Relaxed surfaces of Zr4Al3 (P6/mmm)

Miller indices refer to the conventional cell with roughly a = 5.4 Å, c = 5.4 Å. A slab's termination, or an adsorbate's site, needn't be the most stable one. Unless it was free, the lattice is the bulk crystal's, which may come from another functional.

A (20-21) slab (15 Al and 20 Zr atoms), relaxed in r2SCAN:
35
Lattice="5.441 0 0 2.7205 11.769 0 0 0 24.7624" pbc="T T F"
Zr 5.443 3.422 7.688
Zr 2.722 8.128 7.854
Al 2.721 4.902 7.96
Al 4.059 10.873 8.1
Al 6.824 10.873 8.099
Zr 2.721 1.861 8.586
Zr 5.441 6.116 8.692
Zr 5.441 8.574 9.613
Zr 5.441 1.246 9.866
Al 1.364 3.995 10.208
Al 4.078 3.995 10.208
Al 2.721 9.886 10.222
Zr 2.721 6.811 10.522
Zr 5.442 11.219 10.758
Zr 2.719 1.786 11.842
Zr 5.441 6.157 11.993
Al 5.441 3.055 12.381
Al 4.081 8.939 12.381
Al 6.801 8.939 12.381
Zr 2.721 11.721 12.769
Zr 2.722 4.323 12.92
Zr 2.72 6.659 14.005
Zr 5.44 11.067 14.241
Al 5.441 7.992 14.541
Al 1.363 2.114 14.555
Al 4.077 2.114 14.554
Zr 5.441 4.863 14.896
Zr 2.721 9.304 15.149
Zr 2.72 11.762 16.071
Zr 2.72 4.248 16.176
Al 4.103 7.005 16.663
Al 6.778 7.006 16.663
Al 2.72 1.207 16.802
Zr 5.44 9.75 16.909
Zr 5.439 2.687 17.074

A (10-12) slab (30 Al and 40 Zr atoms), relaxed in r2SCAN:
70
Lattice="10.8821 0 0 0 10.8578 0 0 0 26.7007" pbc="T T F"
Al 2.721 0.181 7.719
Zr 0.008 3.947 8.475
Zr 5.431 3.946 8.469
Zr 8.164 5.845 8.607
Zr 2.723 5.874 8.608
Zr 5.439 0.566 8.685
Zr 10.88 0.562 8.685
Al 1.365 8.869 8.687
Al 4.075 8.87 8.687
Al 6.838 8.837 8.808
Al 9.485 8.834 8.807
Zr 2.72 2.737 9.137
Zr 8.165 2.787 9.173
Al 0.001 6.742 9.786
Al 5.441 6.741 9.78
Zr 2.717 0.012 10.663
Zr 8.164 10.851 10.658
Zr 5.447 1.991 10.96
Zr 10.874 1.996 10.967
Al 1.366 4.729 11.023
Al 4.076 4.727 11.021
Al 6.801 4.726 11.032
Al 9.522 4.729 11.035
Zr 2.722 7.42 10.994
Zr 8.16 7.391 11.026
Zr 5.449 9.499 11.377
Zr 10.874 9.501 11.377
Al 2.722 2.694 12.22
Al 8.16 2.7 12.227
Zr 0 6.738 12.973
Zr 5.44 6.737 12.956
Zr 2.717 8.736 13.261
Zr 8.165 8.743 13.275
Al 1.36 0.633 13.35
Al 4.083 0.63 13.35
Al 6.801 0.633 13.35
Al 9.52 0.636 13.351
Zr 0.003 3.388 13.439
Zr 5.437 3.38 13.426
Zr 2.721 5.386 13.727
Zr 8.162 5.387 13.745
Al 5.442 9.423 14.473
Al 10.881 9.43 14.481
Zr 2.729 2.623 15.324
Zr 8.153 2.625 15.324
Zr 5.442 4.733 15.674
Zr 10.881 4.704 15.707
Al 1.354 7.395 15.678
Al 4.081 7.395 15.666
Al 6.801 7.398 15.668
Al 9.526 7.397 15.68
Zr 2.729 10.128 15.734
Zr 8.156 10.133 15.741
Zr 0.004 1.254 16.037
Zr 5.438 1.272 16.043
Al 2.719 5.382 16.915
Al 8.162 5.383 16.921
Zr 5.437 9.337 17.528
Zr 0.001 9.387 17.564
Al 4.117 3.29 17.894
Al 6.764 3.287 17.893
Zr 2.722 0.704 18.015
Zr 8.163 0.7 18.015
Al 1.355 3.255 18.014
Al 9.528 3.254 18.013
Zr 10.88 6.25 18.093
Zr 5.439 6.278 18.094
Zr 2.713 8.177 18.226
Zr 8.172 8.178 18.232
Al 0 1.085 18.982

A (11-21) slab (30 Al and 40 Zr atoms), relaxed in r2SCAN:
70
Lattice="7.6604 0 0 3.9337 14.8606 0 0 0 27.1445" pbc="T T F"
Al 6.977 0.532 7.705
Zr 2.774 3.836 8.219
Zr 8.544 11.243 8.22
Al 7.7 2.869 8.732
Al 2.998 6.693 8.707
Al 5.829 10.312 8.708
Al 8.834 14.125 8.739
Zr 1.991 0.504 8.781
Zr 5.762 5.36 8.821
Zr 7.801 7.947 8.821
Zr 3.947 12.806 8.779
Zr 4.762 2.287 9.348
Zr 2.864 9.69 9.314
Al 8.632 5.22 9.913
Al 6.772 12.643 9.925
Zr 4.864 8.154 10.56
Zr 6.717 0.743 10.671
Zr 1.936 2.496 11.123
Zr 3.851 4.941 11.094
Al 9.619 7.44 11.137
Zr 7.734 9.916 11.083
Al 4.851 11.147 11.137
Zr 9.649 12.382 11.117
Al 3.825 0.02 11.151
Al 6.712 3.718 11.151
Zr 6.712 6.713 11.668
Zr 4.858 14.139 11.7
Al 2.905 9.687 12.345
Al 4.764 2.26 12.384
Zr 8.654 5.197 13.007
Zr 6.791 12.636 13.015
Al 2.828 0.783 13.582
Zr 7.624 2.009 13.586
Al 5.728 4.496 13.572
Zr 3.833 6.982 13.559
Al 8.628 8.208 13.563
Zr 5.752 9.442 13.559
Al 3.865 11.926 13.572
Zr 9.638 14.411 13.585
Zr 2.802 3.794 14.138
Zr 8.599 11.216 14.13
Al 6.693 6.732 14.76
Al 4.824 14.166 14.799
Zr 2.871 9.713 15.445
Zr 4.744 2.279 15.476
Al 1.837 1.551 16.008
Al 4.744 5.274 15.993
Zr 1.859 6.496 16.022
Al 7.631 8.972 15.994
Zr 5.741 11.471 16.028
Al 10.539 12.705 16.008
Zr 7.605 4.051 16.051
Zr 7.656 13.936 16.061
Zr 4.739 8.248 16.474
Zr 6.593 0.838 16.584
Al 2.824 3.772 17.231
Al 8.618 11.209 17.22
Zr 6.694 6.705 17.797
Zr 4.865 14.162 17.831
Zr 3.655 1.045 18.324
Zr 5.694 3.631 18.324
Al 0.798 2.298 18.438
Al 3.756 6.123 18.412
Zr 9.465 8.487 18.364
Al 6.556 9.727 18.406
Zr 3.783 11.046 18.365
Al 9.561 13.54 18.436
Zr 8.682 5.155 18.925
Zr 6.845 12.609 18.924
Al 4.479 8.459 19.44

A (10-10) slab (9 Al and 12 Zr atoms), relaxed in r2SCAN with the first 7 atoms held:
21
Lattice="5.441 0 0 0 5.3923 0 0 0 27.5655" pbc="T T F"
Al 0 0 12.212
Zr 2.721 1.407 12.212
Zr 2.721 3.985 12.212
Zr 0 2.696 13.783
Al 1.36 0 14.568
Al 4.081 0 14.568
Zr 2.721 2.696 15.353
Al 2.721 0 7.466
Zr 0 1.307 7.645
Zr 0 4.085 7.645
Zr 2.721 2.696 8.992
Al 1.375 0 9.869
Al 4.066 0 9.869
Zr 0 2.696 10.612
Al 2.721 0 16.943
Zr 0 1.415 16.939
Zr 0 3.978 16.939
Zr 2.721 2.696 18.477
Al 1.341 0 19.326
Al 4.1 0 19.326
Zr 0 2.696 19.861

A (30-31) slab (21 Al and 28 Zr atoms), relaxed in r2SCAN with the first 16 atoms held:
49
Lattice="5.441 0 0 2.7205 16.8491 0 0 0 25.1956" pbc="T T F"
Zr 2.721 2.509 10.877
Al 5.441 3.859 11.27
Zr 2.721 5.21 11.663
Zr 5.441 0.831 12.024
Zr 5.441 12.064 12.024
Al 4.081 14.872 12.024
Al 6.801 14.872 12.024
Zr 2.721 7.686 12.385
Al 5.441 9.036 12.778
Zr 2.721 10.387 13.172
Zr 2.721 0.392 13.532
Al 1.36 3.2 13.532
Al 4.081 3.2 13.532
Zr 5.441 6.009 13.532
Zr 2.721 12.863 13.893
Al 5.441 14.213 14.286
Al 4.062 16.269 7.539
Al 6.82 16.269 7.539
Zr 2.721 13.491 7.649
Zr 2.721 2.153 7.725
Zr 5.441 8.79 8.076
Al 2.721 10.29 8.159
Zr 5.441 11.596 8.73
Al 1.377 4.541 8.958
Al 4.064 4.541 8.958
Zr 5.441 1.755 9.058
Zr 2.721 7.325 9.124
Zr 5.441 14.155 9.327
Al 2.721 15.526 9.766
Zr 2.721 0.058 10.13
Zr 5.441 6.873 10.474
Al 4.077 9.676 10.502
Al 6.805 9.676 10.502
Zr 2.721 12.512 10.456
Zr 2.721 15.58 14.695
Al 1.364 8.38 15.022
Al 4.077 8.38 15.022
Zr 5.441 11.172 15.045
Zr 2.721 5.548 15.126
Zr 5.441 1.264 15.305
Al 2.721 2.496 15.863
Zr 5.441 3.923 16.049
Zr 2.721 10.745 16.368
Zr 5.441 16.275 16.388
Al 4.099 13.519 16.512
Al 6.783 13.519 16.512
Zr 5.441 6.567 16.882
Al 2.721 7.848 17.346
Zr 5.441 9.26 17.431

A (30-32) slab (24 Al and 32 Zr atoms), relaxed in r2SCAN with the first 24 atoms held:
56
Lattice="5.441 0 0 0 18.7217 0 0 0 25.9166" pbc="T T F"
Zr 2.721 6.198 10.923
Al 2.721 9.319 10.923
Zr 2.721 12.439 10.923
Zr 2.721 1.072 11.572
Zr 0 10.534 11.631
Al 1.36 15.164 11.601
Al 4.081 15.164 11.601
Al 0 2.287 12.28
Zr 0 5.408 12.28
Zr 0 17.889 12.28
Zr 0 12.762 12.929
Zr 2.721 3.503 12.988
Al 1.36 8.133 12.958
Al 4.081 8.133 12.958
Zr 2.721 10.857 13.637
Al 2.721 13.978 13.637
Zr 2.721 17.098 13.637
Al 1.36 1.101 14.315
Al 4.081 1.101 14.315
Zr 2.721 5.731 14.286
Zr 0 15.193 14.345
Zr 0 3.826 14.994
Al 0 6.947 14.994
Zr 0 10.067 14.994
Zr 0 3.195 7.702
Al 2.721 4.626 8.14
Zr 2.721 1.55 8.423
Zr 2.721 7.805 8.388
Al 1.379 10.524 8.926
Al 4.062 10.524 8.926
Zr 0 5.731 9.008
Zr 2.721 14.892 9.018
Al 0 16.323 9.444
Zr 0 0.78 9.629
Zr 0 13.217 9.717
Zr 0 8.081 10.17
Al 1.364 3.458 10.256
Al 4.077 3.458 10.256
Zr 2.721 17.475 10.305
Zr 0 17.481 15.593
Zr 2.721 8.194 15.738
Al 1.358 12.804 15.675
Al 4.083 12.804 15.675
Zr 2.721 3.068 16.171
Zr 2.721 15.505 16.344
Al 2.721 18.699 16.425
Zr 2.721 10.518 16.918
Zr 0 1.292 17.001
Al 1.339 5.742 16.994
Al 4.102 5.742 16.994
Zr 0 8.446 17.531
Zr 0 14.692 17.564
Al 0 11.627 17.803
Zr 2.721 13.07 18.249
Al 1.31 17.312 18.259
Al 4.131 17.312 18.259

A (11-21) slab (15 Al and 20 Zr atoms), relaxed in r2SCAN with the first 14 atoms held:
35
Lattice="7.6604 0 0 1.8634 7.4303 0 0 0 26.5108" pbc="T T F"
Zr 5.694 2.45 11.143
Al 8.558 3.688 11.143
Zr 3.761 4.927 11.143
Al 5.659 7.403 11.143
Zr 0.873 0.681 11.724
Al 6.625 5.169 12.358
Zr 2.854 2.226 12.991
Zr 5.694 0.458 13.572
Al 7.591 2.934 13.572
Zr 1.829 5.411 13.572
Al 4.693 6.65 13.572
Zr 4.669 3.642 14.153
Al 0.897 0.7 14.787
Zr 6.649 5.188 15.42
Al 8.824 6.884 7.684
Zr 4.627 3.61 8.232
Al 4.876 0.723 8.729
Al 1.887 4.554 8.729
Zr 7.627 2.03 8.79
Zr 3.824 6.905 8.79
Zr 6.595 5.145 9.342
Al 2.809 2.192 9.906
Zr 8.549 6.67 10.652
Zr 3.74 0.934 16.046
Al 6.616 2.173 15.998
Zr 1.816 3.401 16.046
Al 3.717 5.889 15.998
Zr 8.468 6.607 16.58
Al 4.715 3.678 17.212
Zr 0.946 0.738 17.811
Zr 7.568 3.812 18.313
Zr 5.538 6.414 18.313
Al 5.654 1.351 18.426
Al 2.685 5.155 18.426
Zr 2.944 2.297 18.93

A (21-31) slab (42 Al and 56 Zr atoms), relaxed in r2SCAN:
98
Lattice="10.8578 0 0 2.8239 15.0582 0 0 0 26.838" pbc="T T F"
Al 11.604 14.52 7.629
Zr 4.781 2.244 8.04
Zr 8.151 2.376 7.956
Zr 9.572 9.958 7.966
Zr 6.238 9.793 8.056
Al 6.254 4.741 8.328
Al 7.669 12.283 8.341
Al 10.899 0.831 8.381
Al 12.353 8.361 8.364
Zr 6.12 0.001 8.8
Zr 7.472 7.523 8.823
Zr 4.164 7.064 8.961
Zr 5.593 14.581 8.967
Al 2.061 2.44 9.178
Al 3.486 9.969 9.201
Zr 1.428 5.576 9.498
Zr 2.783 13.077 9.481
Zr 8.827 5.205 9.741
Zr 10.303 12.772 9.682
Al 4.089 4.176 9.999
Al 10.244 7.878 9.959
Al 5.509 11.701 10.018
Al 8.848 0.399 10.089
Zr 11.571 10.579 10.435
Zr 10.152 3.074 10.45
Zr 6.795 2.696 10.589
Zr 8.216 10.207 10.574
Al 6.136 5.739 10.875
Al 7.567 13.263 10.879
Zr 4.083 1.235 11.122
Zr 5.502 8.766 11.144
Zr 0.723 0.782 11.324
Zr 2.125 8.315 11.339
Al 2.038 3.535 11.7
Al 8.189 7.32 11.733
Al 3.454 11.057 11.699
Al 9.604 14.841 11.742
Zr 3.406 6.219 12.089
Zr 4.825 13.757 12.087
Zr 10.887 5.837 12.235
Zr 12.303 13.356 12.262
Al 8.824 1.363 12.598
Al 10.244 8.878 12.568
Zr 8.164 4.414 12.851
Zr 9.579 11.934 12.858
Zr 4.773 3.999 13.02
Zr 6.202 11.53 13.024
Al 10.859 2.953 13.414
Al 6.135 6.714 13.419
Al 12.268 10.474 13.424
Al 7.547 14.243 13.419
Zr 6.068 1.898 13.814
Zr 7.496 9.428 13.818
Zr 2.69 1.493 13.98
Zr 4.105 9.013 13.987
Al 3.445 12.065 14.24
Al 2.026 4.549 14.27
Zr 10.825 0.072 14.576
Zr 12.24 7.591 14.603
Zr 8.864 7.208 14.749
Zr 10.269 14.729 14.751
Al 8.816 2.37 15.139
Al 4.08 6.108 15.105
Al 10.232 9.892 15.138
Al 5.489 13.645 15.096
Zr 10.145 5.112 15.499
Zr 11.547 12.645 15.514
Zr 6.768 4.661 15.694
Zr 8.187 12.192 15.716
Al 4.703 0.165 15.959
Al 6.134 7.688 15.963
Zr 5.475 10.731 16.249
Zr 4.053 3.22 16.264
Zr 0.699 2.849 16.403
Zr 2.118 10.353 16.388
Al 3.422 13.029 16.749
Al 6.761 1.726 16.819
Al 8.181 9.251 16.839
Al 2.025 5.549 16.879
Zr 3.443 8.222 17.097
Zr 1.966 0.655 17.156
Zr 10.842 7.851 17.34
Zr 9.487 0.35 17.357
Al 8.783 3.458 17.636
Al 10.209 10.987 17.66
Zr 8.106 6.363 17.877
Zr 9.5 13.905 17.871
Zr 4.798 5.904 18.015
Zr 6.149 13.427 18.038
Al 4.601 1.144 18.497
Al 10.774 5.066 18.474
Al 6.015 8.686 18.51
Al 12.228 12.596 18.457
Zr 6.032 3.634 18.782
Zr 7.489 11.183 18.798
Zr 2.697 3.469 18.872
Zr 4.119 11.051 18.882
Al 3.489 13.965 19.209

A (10-12) slab (15 Al and 20 Zr atoms), relaxed in r2SCAN with the first 13 atoms held:
35
Lattice="5.441 0 0 0 10.8578 0 0 0 25.9207" pbc="T T F"
Zr 0 1.979 10.959
Al 1.36 4.723 11.01
Al 4.081 4.723 11.01
Zr 2.721 7.467 11.061
Zr 0 9.47 11.4
Al 2.721 2.678 12.18
Zr 0 6.744 12.96
Zr 2.721 8.747 13.299
Al 1.36 0.633 13.35
Al 4.081 0.633 13.35
Zr 0 3.377 13.401
Zr 2.721 5.38 13.74
Al 0 9.446 14.52
Al 2.721 0.175 7.734
Zr 0 3.946 8.451
Zr 2.721 5.894 8.632
Zr 0 0.554 8.667
Al 1.379 8.877 8.75
Al 4.062 8.877 8.75
Zr 2.721 2.755 9.126
Al 0 6.754 9.783
Zr 2.721 10.854 10.705
Zr 2.721 2.616 15.327
Zr 0 4.712 15.658
Al 1.354 7.389 15.672
Al 4.087 7.389 15.672
Zr 2.721 10.133 15.759
Zr 0 1.262 16.084
Al 2.721 5.379 16.892
Zr 0 9.343 17.544
Al 1.332 3.305 17.948
Al 4.109 3.305 17.948
Zr 2.721 0.688 18.009
Zr 0 6.26 18.089
Zr 2.721 8.148 18.22

A (30-32) slab (48 Al and 64 Zr atoms), relaxed in r2SCAN:
112
Lattice="10.8821 0 0 0 18.7217 0 0 0 25.8574" pbc="T T F"
Al 2.721 0.208 7.582
Zr 2.721 3.119 7.659
Zr 8.162 3.318 7.69
Al 1.378 5.886 8.219
Al 4.063 5.886 8.219
Al 6.82 5.933 8.233
Al 9.503 5.933 8.233
Zr 0.047 1.02 8.293
Zr 5.394 1.02 8.293
Zr 2.721 10.242 8.301
Zr 8.162 10.232 8.306
Al 0 11.68 8.75
Al 5.441 11.68 8.75
Zr 0.001 8.583 9.011
Zr 5.44 8.583 9.011
Zr 0 14.897 9
Zr 5.441 14.897 9
Zr 5.457 3.462 9.455
Zr 10.866 3.462 9.455
Zr 2.721 12.806 9.617
Zr 8.162 12.798 9.612
Al 1.368 17.566 9.555
Al 4.073 17.566 9.555
Al 6.817 17.577 9.589
Al 9.506 17.577 9.589
Zr 2.721 1.563 10.205
Zr 8.162 1.588 10.166
Al 2.721 4.653 10.201
Al 8.162 4.694 10.227
Zr 2.721 7.813 10.213
Zr 8.162 7.828 10.225
Zr 8.162 15.147 10.827
Zr 0.008 5.936 10.916
Zr 5.433 5.936 10.916
Al 1.359 10.509 10.872
Al 4.082 10.509 10.872
Al 6.798 10.509 10.873
Al 9.525 10.509 10.873
Zr 2.721 15.139 10.85
Zr 0 13.27 11.501
Zr 5.441 13.27 11.501
Zr 5.455 0.785 11.567
Zr 10.868 0.785 11.567
Al 5.447 16.356 11.578
Al 10.876 16.356 11.578
Zr 0.001 8.124 12.249
Zr 5.44 8.124 12.249
Al 1.357 3.498 12.252
Al 4.084 3.498 12.252
Al 6.799 3.502 12.254
Al 9.524 3.502 12.254
Zr 2.721 17.548 12.328
Zr 8.162 17.564 12.318
Al 2.721 9.315 12.925
Al 8.162 9.322 12.932
Zr 2.721 12.434 12.9
Zr 8.162 12.439 12.901
Zr 2.721 6.198 12.957
Zr 8.162 6.203 12.958
Zr 2.721 1.073 13.54
Zr 8.162 1.089 13.529
Zr 5.442 10.513 13.608
Zr 10.881 10.513 13.608
Al 1.358 15.135 13.603
Al 4.083 15.135 13.603
Al 6.799 15.139 13.605
Al 9.525 15.139 13.605
Al 0.006 2.281 14.279
Al 5.435 2.281 14.279
Zr 0.014 17.852 14.29
Zr 5.427 17.852 14.29
Zr 0 5.367 14.356
Zr 5.441 5.367 14.356
Zr 5.449 12.701 14.941
Zr 10.874 12.701 14.941
Zr 2.721 3.49 15.03
Zr 8.162 3.498 15.007
Al 1.357 8.128 14.984
Al 4.084 8.128 14.984
Al 6.8 8.128 14.986
Al 9.523 8.128 14.986
Zr 2.721 10.809 15.632
Zr 8.162 10.824 15.645
Al 2.721 13.943 15.63
Al 8.162 13.984 15.657
Zr 2.721 17.049 15.691
Zr 8.162 17.074 15.652
Zr 2.721 5.839 16.245
Zr 8.162 5.831 16.24
Al 1.376 1.06 16.269
Al 4.065 1.06 16.269
Al 6.809 1.071 16.303
Al 9.514 1.071 16.303
Zr 0.016 15.175 16.402
Zr 5.425 15.175 16.402
Zr 5.442 10.054 16.846
Zr 10.881 10.054 16.846
Zr 0 3.74 16.857
Zr 5.441 3.74 16.857
Al 0 6.957 17.108
Al 5.441 6.957 17.108
Zr 2.721 8.405 17.551
Zr 8.162 8.395 17.556
Al 1.379 12.704 17.625
Al 4.062 12.704 17.625
Al 6.819 12.751 17.639
Al 9.504 12.751 17.639
Zr 5.488 17.617 17.565
Zr 10.835 17.617 17.565
Zr 2.721 15.319 18.167
Zr 8.162 15.518 18.199
Al 8.162 18.429 18.275

A (21-31) slab (21 Al and 28 Zr atoms), relaxed in r2SCAN with the first 18 atoms held:
49
Lattice="7.6604 0 0 -2.0013 10.6717 0 0 0 26.5561" pbc="T T F"
Zr 5.694 3.768 11.164
Zr 6.718 0.534 11.324
Al 3.796 1.356 11.728
Al -1.035 6.692 11.728
Zr 0.873 2.177 12.132
Zr -0.103 9.616 12.292
Al 4.693 8.41 12.573
Zr 1.829 7.204 12.855
Zr 2.854 3.971 13.015
Al -0.069 4.792 13.419
Al 2.761 10.128 13.419
Zr 4.669 5.614 13.823
Zr 5.694 2.381 13.983
Al 2.83 1.175 14.265
Zr 5.625 10.64 14.546
Zr -1.011 7.407 14.706
Al 0.897 2.893 15.11
Al 3.727 8.229 15.11
Al -1.108 8.712 7.624
Zr 3.802 7.56 7.942
Zr 4.551 4.273 8.053
Al 1.829 5.246 8.346
Al 4.817 10.547 8.377
Zr 6.521 5.991 8.805
Zr -0.061 2.789 8.984
Al 4.868 1.572 9.199
Zr 1.93 0.303 9.497
Zr 0.857 7.76 9.674
Al 2.785 3.234 10.022
Al 5.627 8.606 10.077
Zr 2.75 9.401 10.454
Zr 3.748 6.169 10.579
Al 0.88 4.97 10.882
Zr 0.788 9.043 15.502
Zr 1.843 5.803 15.691
Al 6.639 4.62 15.96
Zr 3.755 3.398 16.258
Zr 4.746 0.175 16.406
Al 4.732 6.344 16.815
Al 1.837 0.974 16.866
Zr 6.609 1.873 17.097
Zr 5.615 9.213 17.313
Al 2.673 8.017 17.631
Zr -0.076 6.81 17.863
Zr 0.98 3.635 18.005
Al 5.691 4.314 18.504
Al 0.703 9.67 18.475
Zr 2.97 5.278 18.777
Zr 3.749 2.019 18.865

A (11-20) slab (12 Al and 16 Zr atoms), relaxed in r2SCAN:
28
Lattice="5.3923 0 0 0 9.4241 0 0 0 25.8821" pbc="T T F"
Al 0 7.146 7.644
Al 0 4.753 8.782
Zr 2.696 6.319 8.933
Zr 2.696 3.184 8.953
Zr 1.388 9.358 8.982
Zr 4.004 9.358 8.982
Al 0 2.362 10.085
Al 0 7.036 10.291
Zr 2.696 1.573 11.499
Zr 1.411 4.694 11.524
Zr 3.982 4.694 11.524
Zr 2.696 7.855 11.589
Al 0 9.419 11.61
Al 0 2.355 12.893
Al 0 7.067 12.989
Zr 2.696 3.143 14.293
Al 0 4.707 14.272
Zr 2.696 6.285 14.383
Zr 1.411 9.406 14.358
Zr 3.982 9.406 14.358
Al 0 2.324 15.591
Al 0 7.075 15.797
Zr 2.696 1.606 16.949
Zr 1.388 4.646 16.9
Zr 4.004 4.646 16.9
Zr 2.696 7.896 16.929
Al 0 0.041 17.1
Al 0 2.434 18.239

A (10-11) slab (24 Al and 32 Zr atoms), relaxed in r2SCAN:
56
Lattice="5.441 0 0 0 14.322 0 0 0 29.1928" pbc="T T F"
Al 1.407 12.906 7.675
Al 4.034 12.906 7.675
Zr 0 2.734 8.446
Zr 2.721 10.027 8.413
Zr 2.721 1.01 8.851
Zr 0 8.145 8.869
Al 2.721 4.087 9.13
Al 0 11.213 9.229
Zr 0 0.001 9.9
Zr 2.721 7.187 9.909
Zr 0 5.035 10.195
Zr 2.721 12.238 10.262
Al 1.363 2.529 11.041
Al 4.078 2.529 11.041
Al 1.364 9.679 11.044
Al 4.078 9.679 11.044
Zr 0 7.065 11.866
Zr 2.721 14.255 11.94
Zr 2.721 5.079 12.197
Zr 0 12.22 12.268
Al 2.721 8.136 12.831
Al 0 0.974 12.851
Zr 0 4.039 13.376
Zr 2.721 11.2 13.408
Zr 2.721 2.026 13.763
Zr 0 9.188 13.75
Al 1.359 6.564 14.572
Al 4.082 6.564 14.572
Al 1.359 13.738 14.621
Al 4.082 13.738 14.621
Zr 2.721 3.954 15.43
Zr 0 11.114 15.443
Zr 0 1.94 15.817
Zr 2.721 9.102 15.785
Al 0 5.006 16.342
Al 2.721 12.166 16.362
Zr 0 8.082 16.925
Zr 2.721 0.901 16.995
Zr 2.721 6.046 17.253
Zr 0 13.237 17.327
Al 1.364 10.623 18.148
Al 4.078 10.623 18.148
Al 1.363 3.451 18.151
Al 4.078 3.451 18.151
Zr 2.721 8.064 18.931
Zr 0 0.945 18.997
Zr 0 5.979 19.293
Zr 2.721 13.115 19.284
Al 0 9.088 19.963
Al 2.721 1.893 20.063
Zr 2.721 4.969 20.342
Zr 0 12.157 20.323
Zr 0 3.246 20.747
Zr 2.721 10.275 20.78
Al 1.407 7.396 21.518
Al 4.034 7.396 21.518

A (30-31) slab (42 Al and 56 Zr atoms), relaxed in r2SCAN with the first 40 atoms held:
98
Lattice="10.8821 0 0 2.7205 16.8491 0 0 0 25.5561" pbc="T T F"
Zr 5.441 1.71 10.877
Zr 10.882 1.71 10.877
Al 1.36 4.518 10.877
Al 4.081 4.518 10.877
Al 6.801 4.518 10.877
Al 9.522 4.518 10.877
Zr 2.721 7.326 10.877
Zr 8.162 7.326 10.877
Zr 5.441 14.181 11.237
Zr 10.882 14.181 11.237
Al 2.721 15.531 11.631
Al 8.162 15.531 11.631
Zr 2.721 0.033 12.024
Zr 8.162 0.033 12.024
Zr 5.441 6.887 12.385
Zr 10.882 6.887 12.385
Al 4.081 9.695 12.385
Al 6.801 9.695 12.385
Al 9.522 9.695 12.385
Al 12.242 9.695 12.385
Zr 2.721 12.503 12.385
Zr 8.162 12.503 12.385
Zr 2.721 2.509 12.745
Zr 8.162 2.509 12.745
Al 5.441 3.859 13.139
Al 10.882 3.859 13.139
Zr 2.721 5.21 13.532
Zr 8.162 5.21 13.532
Zr 5.441 0.831 13.893
Zr 10.882 0.831 13.893
Zr 5.441 12.064 13.893
Zr 10.882 12.064 13.893
Al 4.081 14.872 13.893
Al 6.801 14.872 13.893
Al 9.522 14.872 13.893
Al 12.242 14.872 13.893
Zr 2.721 7.686 14.253
Zr 8.162 7.686 14.253
Al 5.441 9.036 14.647
Al 10.882 9.036 14.647
Zr 10.884 1.136 7.762
Al 4.059 11.084 7.905
Al 6.827 11.085 7.902
Al 9.503 11.095 7.908
Al 12.257 11.093 7.91
Zr 2.697 8.298 8.035
Zr 8.185 8.296 8.033
Zr 5.455 13.831 8.071
Zr 10.867 13.835 8.069
Zr 10.883 3.775 8.315
Zr 5.442 3.635 8.43
Al 2.757 5.168 8.545
Al 8.125 5.166 8.545
Zr 5.441 6.443 9.095
Zr 10.882 6.445 9.107
Zr 2.668 2.157 9.427
Zr 8.215 2.157 9.428
Zr 2.723 13.439 9.391
Zr 8.16 13.432 9.414
Al 4.143 16.185 9.382
Al 6.811 16.235 9.353
Al 9.511 16.235 9.351
Al 12.181 16.186 9.38
Zr 5.44 8.982 9.697
Zr 10.883 9.003 9.709
Al 8.163 10.348 10.132
Al 2.719 10.353 10.134
Zr 5.438 11.729 10.48
Zr 10.886 11.747 10.493
Zr 2.723 10.393 15.061
Zr 8.161 10.4 15.068
Zr 5.44 6.003 15.327
Al 1.354 3.196 15.364
Al 4.057 3.216 15.366
Al 6.824 3.216 15.367
Al 9.527 3.196 15.364
Zr 10.883 5.996 15.396
Zr 2.745 0.379 15.518
Zr 8.136 0.379 15.52
Zr 2.72 12.923 15.66
Zr 8.161 12.957 15.659
Al 5.438 14.168 16.219
Al 10.886 14.168 16.22
Zr 2.723 15.591 16.404
Zr 8.161 15.594 16.491
Zr 5.453 11.104 16.746
Zr 10.871 11.095 16.75
Zr 2.714 5.527 16.761
Zr 8.17 5.528 16.762
Al 1.344 8.319 16.871
Al 4.105 8.315 16.864
Al 6.78 8.318 16.865
Al 9.537 8.321 16.872
Zr 5.441 1.511 17.148
Zr 10.881 1.348 17.203
Al 2.628 2.623 17.642
Al 8.253 2.625 17.644
Zr 10.88 4.086 17.772
